Relaxed point defects in Hf2N (P42/mnm)

Each is one defect in a periodic cell, named by the atoms that it adds and removes. Nearby atoms may have rearranged, and its site needn't be the most stable one. Unless it was free, the lattice is the bulk crystal's, which may come from another functional.

Pt in place of one Hf atom (Hf31N16Pt), relaxed in r2SCAN:
48
Lattice="5.3247 5.3247 -6.4992 5.3247 -5.3247 -6.4992 -5.3247 -5.3247 -6.4992" pbc="T T T"
Hf 4.33 -4.112 -17.919
Hf 3.69 -6.789 -16.297
N 2.708 -7.849 -14.698
Hf 4.308 -4.161 -14.64
N 2.66 -2.661 -14.619
N 7.975 -2.657 -14.625
Hf 3.659 -6.84 -12.996
N 5.31 -5.315 -12.997
Hf 1.646 -3.836 -12.996
Hf 3.715 -1.519 -12.997
Hf 8.984 -1.524 -12.996
N 10.517 -0.003 -12.997
Hf 1.018 -6.49 -11.375
Hf -1.024 -4.164 -11.372
Hf 4.308 -4.161 -11.353
N 2.66 -2.661 -11.374
N 7.975 -2.657 -11.368
Hf 1.008 -1.186 -11.368
Hf 6.339 -1.13 -11.378
Hf 4.276 1.177 -11.373
N 2.707 -7.849 -11.295
Hf -1.63 -6.834 -9.756
N 0.003 -5.307 -9.755
N 0.04 0.039 -9.798
Hf 1.68 1.536 -9.76
Hf 6.961 1.522 -9.753
Hf 3.689 -6.789 -9.696
Hf 1.637 -3.803 -9.74
Hf 3.695 -1.51 -9.737
N 5.328 0.018 -9.739
Hf 1.015 -6.455 -8.116
Hf -1.048 -4.147 -8.121
Hf 4.331 -4.112 -8.074
N 2.645 -2.646 -8.122
Hf 6.343 -1.165 -8.118
Hf 1.024 -1.122 -8.141
Hf 4.301 1.161 -8.122
N -0.011 -5.301 -6.497
Pt -3.322 -4.555 -6.497
Hf 1.607 -3.78 -6.497
Hf 3.645 -1.476 -6.497
N 5.308 -0.019 -6.497
Hf 1.608 1.532 -6.497
N 2.645 -2.646 -4.873
Hf 1.024 -1.122 -4.854
N 0.04 0.038 -3.197
Hf 1.68 1.536 -3.235
Hf 1.007 -1.186 -1.627

Pt in place of one N atom (Hf32N15Pt), relaxed in r2SCAN:
48
Lattice="5.3247 5.3247 -6.4992 5.3247 -5.3247 -6.4992 -5.3247 -5.3247 -6.4992" pbc="T T T"
Hf 4.359 -3.958 -17.595
Hf 3.61 -6.746 -16.26
N 7.952 -2.694 -14.681
Hf 4.326 -4.11 -14.588
N 2.659 -2.653 -14.585
Hf 3.684 -6.761 -12.997
N 0.006 -5.322 -12.997
Hf 1.658 -3.845 -12.997
Hf 8.8 -1.644 -12.996
Hf 3.595 -1.407 -12.997
Hf 1.016 -6.475 -11.38
Hf -1.005 -4.169 -11.38
Hf 4.326 -4.11 -11.406
N 2.659 -2.653 -11.408
Hf 6.252 -1.23 -11.388
Hf 4.408 1.235 -11.389
N 7.952 -2.694 -11.312
Hf 0.976 -1.357 -11.102
Hf 3.641 -1.437 -9.759
N 5.33 0.003 -9.756
Hf 1.727 1.426 -9.761
Hf 7.018 1.445 -9.757
Hf -1.683 -6.762 -9.735
Hf 3.61 -6.746 -9.733
N 0.006 -5.322 -9.738
Hf 1.693 -3.88 -9.736
N 0.005 0.003 -9.635
Hf 4.359 -3.958 -8.398
N -2.617 -2.627 -8.182
Hf 0.927 -6.554 -8.106
Hf -0.916 -4.09 -8.105
N 2.675 -2.666 -8.086
Hf 1.008 -1.209 -8.089
Hf 6.341 -1.151 -8.114
Hf 4.32 1.156 -8.113
N 0.006 -5.322 -6.497
Pt 5.323 -5.317 -6.497
Hf 1.744 -3.915 -6.497
Hf -3.464 -3.68 -6.497
Hf 3.677 -1.474 -6.497
N 0.005 0.002 -6.497
Hf 1.651 1.441 -6.497
N 2.675 -2.666 -4.908
Hf 1.008 -1.209 -4.905
N -2.617 -2.627 -4.813
N 0.005 0.003 -3.359
Hf 1.727 1.426 -3.234
Hf 0.976 -1.357 -1.893
